Relaxed point defects in YInRh (P-62m)

Each is one defect in a periodic cell, named by the atoms that it adds and removes. Nearby atoms may have rearranged, and its site needn't be the most stable one. Unless it was free, the lattice is the bulk crystal's, which may come from another functional.

One In vacancy (In17Rh18Y18), relaxed in r2SCAN:
53
Lattice="3.7423 -6.4818 7.8409 -7.4845 0 7.8409 -3.7423 -6.4818 -7.8409" pbc="T T T"
Rh -3.773 -6.482 -3.956
Y -2.219 -9.062 -3.933
Y -6.774 -6.482 -3.892
Y -2.219 -3.902 -3.933
In -1.849 -6.482 -1.956
In -4.7 -8.119 -1.948
In -4.7 -4.845 -1.948
Y -2.205 -9.126 -0.019
Rh -3.74 -6.482 0.034
Y -2.205 -3.837 -0.019
Y -6.861 -6.482 0.054
In -0.941 -11.311 1.971
Rh -3.71 -10.783 1.96
Rh -7.424 -8.682 1.959
Rh -0.017 -8.67 1.969
In -4.683 -8.135 1.963
In -1.824 -6.482 1.974
In -4.683 -4.828 1.963
Rh -7.424 -4.282 1.959
Rh -0.017 -4.293 1.969
Rh -3.71 -2.18 1.96
In -0.941 -1.653 1.971
Y -5.948 -10.307 3.897
Y -6.827 -6.482 3.883
Rh -3.764 -6.482 3.924
Y 0.683 -6.482 3.915
Y -5.948 -2.656 3.897
Y -2.219 -9.114 3.952
Y -2.219 -3.85 3.952
Rh -3.754 -10.828 5.908
Rh -7.493 -8.634 5.872
Rh 0.027 -8.649 5.86
In -4.708 -8.136 5.919
In -1.838 -6.482 5.915
In -4.708 -4.828 5.919
Rh -7.493 -4.329 5.872
Rh 0.027 -4.314 5.86
Rh -3.754 -2.136 5.908
Y -5.973 -10.39 7.849
Y -6.812 -6.482 7.842
Y 0.747 -6.482 7.798
Y -5.973 -2.573 7.849
Y -2.213 -9.137 7.851
Rh -3.742 -6.482 7.915
Rh 3.69 -6.482 7.875
Y -2.213 -3.826 7.851
In -4.749 -8.182 9.784
In -1.752 -6.482 9.779
In -4.749 -4.781 9.784
Rh -3.738 -6.482 11.64
In -4.669 -8.124 13.668
In -1.885 -6.482 13.679
In -4.669 -4.84 13.668
